Relaxed crystal structures

Zn2TaN3 (Pmc21), relaxed in r2SCAN+rVV10:
{"group": "Pmc2_1", "cell": {"a": 9.932, "b": 5.708, "c": 5.38}, "sites": [["Zn", "2a", 0, 0.3281, 0.5], ["Zn", "4c", 0.354, 0.3451, 0.5186], ["Zn", "2b", 0.5, 0.141, 0.0244], ["Ta", "4c", 0.169, 0.1707, -0.0005], ["N", "2a", 0, 0.3342, 0.8857], ["N", "4c", 0.1639, 0.1506, 0.366], ["N", "4c", 0.3199, 0.3299, 0.888], ["N", "2b", 0.5, 0.1722, 0.3821]]}
